Relaxed surfaces of YCoGe2 (Cmcm)

Miller indices refer to the conventional cell with roughly a = 4.2 Å, b = 16.8 Å, c = 4.1 Å. A slab's termination, or an adsorbate's site, needn't be the most stable one. Unless it was free, the lattice is the bulk crystal's, which may come from another functional.

A (131) slab (8 Co, 16 Ge and 8 Y atoms), relaxed in r2SCAN with the first 16 atoms held:
32
Lattice="5.8345 0 0 1.4345 9.3223 0 0 0 24.5407" pbc="T T F"
Co 2.208 2.922 10.226
Ge 3.659 6.9 10.688
Y 5.125 3.956 10.776
Ge 0.758 1.243 10.985
Ge 3.675 1.232 10.98
Y 6.576 7.842 11.189
Ge 2.208 4.898 11.276
Co 3.659 8.876 11.739
Co 5.141 1.553 12.802
Ge 6.592 5.53 13.264
Y 2.224 2.587 13.351
Ge 2.208 9.185 13.555
Ge 5.125 9.196 13.561
Y 3.675 6.472 13.765
Ge 5.141 3.529 13.852
Co 6.592 7.506 14.315
Ge 3.231 2.473 7.942
Co 4.867 4.004 8.214
Ge 6.572 8.212 8.161
Ge 0.772 2.567 8.371
Y 2.009 5.36 8.377
Ge 4.939 6.295 8.515
Y 3.547 9.118 8.74
Co 4.888 1.09 8.924
Co 2.478 0.016 15.617
Y 5.253 1.31 15.801
Ge 3.861 4.133 16.026
Y 0.957 5.069 16.163
Ge 2.194 7.862 16.17
Co 3.934 6.425 16.326
Ge 2.228 2.216 16.38
Ge 5.569 7.955 16.599

A (110) slab (6 Co, 12 Ge and 6 Y atoms), relaxed in r2SCAN:
24
Lattice="4.1142 0 0 0 8.4874 0 0 0 26.4534" pbc="T T F"
Ge 3.086 4.497 7.982
Y 1.029 6.75 8.022
Co 1.029 3.572 8.522
Ge 1.029 1.297 8.615
Ge 3.086 8.454 9.534
Co 3.086 6.183 9.848
Ge 1.029 5.043 10.308
Y 3.086 2.795 10.647
Y 1.029 7.787 11.75
Ge 3.086 5.509 12.161
Co 1.029 4.418 12.547
Ge 1.029 2.198 12.886
Ge 3.086 0.827 13.567
Co 3.086 7.094 13.907
Ge 1.029 6.003 14.292
Y 3.086 3.725 14.703
Y 1.029 0.23 15.807
Ge 3.086 6.47 16.146
Co 1.029 5.329 16.606
Ge 1.029 3.058 16.92
Ge 3.086 1.728 17.839
Co 3.086 7.941 17.931
Y 3.086 4.762 18.431
Ge 1.029 7.015 18.471

A (001) slab (6 Co, 12 Ge and 6 Y atoms), relaxed in r2SCAN:
24
Lattice="4.137 0 0 2.0685 8.2314 0 0 0 25.5856" pbc="T T F"
Ge 2.069 4.158 7.497
Ge 4.137 7.594 7.619
Co 4.137 5.266 7.654
Y 4.137 1.776 7.863
Co 2.069 2.964 9.619
Y 2.069 6.442 9.648
Ge 2.069 0.68 9.742
Ge 4.137 4.154 9.688
Ge 2.069 4.107 11.718
Y 4.137 1.832 11.777
Co 4.137 5.237 11.77
Ge 4.137 7.483 11.788
Ge 2.069 0.748 13.798
Co 2.069 2.995 13.815
Y 2.069 6.4 13.809
Ge 4.137 4.124 13.868
Ge 4.137 7.551 15.843
Y 4.137 1.789 15.937
Ge 2.069 4.077 15.898
Co 4.137 5.267 15.967
Y 2.069 6.455 17.723
Co 2.069 2.966 17.932
Ge 2.069 0.638 17.966
Ge 4.137 4.073 18.089

A (111) slab (16 Co, 32 Ge and 16 Y atoms), relaxed in r2SCAN:
64
Lattice="8.4874 0 0 2.0165 11.4935 0 0 0 26.3948" pbc="T T F"
Y 6.823 2.642 8.132
Y 7.832 8.389 8.132
Ge 3.714 2.119 8.239
Ge 8.218 5.269 8.173
Ge 4.722 7.866 8.239
Ge 9.227 11.016 8.173
Co 5.069 0.313 8.463
Co 6.078 6.06 8.463
Ge 4.591 4.408 8.898
Ge 5.599 10.155 8.898
Ge 0.423 0.867 9.502
Ge 1.431 6.614 9.502
Co 2.742 0.62 9.797
Co 3.75 6.367 9.797
Y 1.732 3.587 9.916
Y 2.74 9.334 9.916
Co 5.05 2.519 10.328
Co 6.058 8.266 10.328
Y 6.794 5.433 10.893
Y 7.802 11.18 10.893
Ge 7.287 2.291 11.013
Ge 8.295 8.038 11.013
Ge 4.059 4.426 11.638
Ge 5.068 10.172 11.638
Ge 3.5 1.56 11.789
Ge 4.508 7.307 11.789
Ge 8.727 3.67 12.508
Ge 9.735 9.417 12.508
Y 0.784 0.587 12.715
Y 1.793 6.333 12.715
Co 2.44 3.304 12.949
Co 3.448 9.05 12.949
Co 5.06 5.674 13.397
Co 6.068 11.421 13.397
Y 5.707 2.644 13.631
Y 6.715 8.391 13.631
Ge 7.26 5.308 13.839
Ge 8.268 11.055 13.839
Ge 2.991 1.671 14.558
Ge 3.999 7.417 14.558
Ge 3.44 4.552 14.709
Ge 4.448 10.299 14.709
Ge 7.692 0.94 15.333
Ge 8.7 6.687 15.333
Y 0.706 3.544 15.454
Y 1.714 9.291 15.454
Co 1.442 0.712 16.019
Co 2.45 6.459 16.019
Y 5.768 5.391 16.431
Y 6.776 11.137 16.431
Co 3.749 2.611 16.55
Co 4.757 8.357 16.55
Ge 6.068 2.364 16.844
Ge 7.077 8.111 16.844
Ge 2.909 4.57 17.449
Ge 3.917 10.316 17.449
Co 1.422 2.918 17.884
Co 2.43 8.665 17.884
Ge 2.778 1.112 18.107
Ge 3.786 6.859 18.107
Y 8.155 0.589 18.215
Ge 7.769 3.709 18.174
Y 9.164 6.335 18.215
Ge 8.777 9.456 18.174
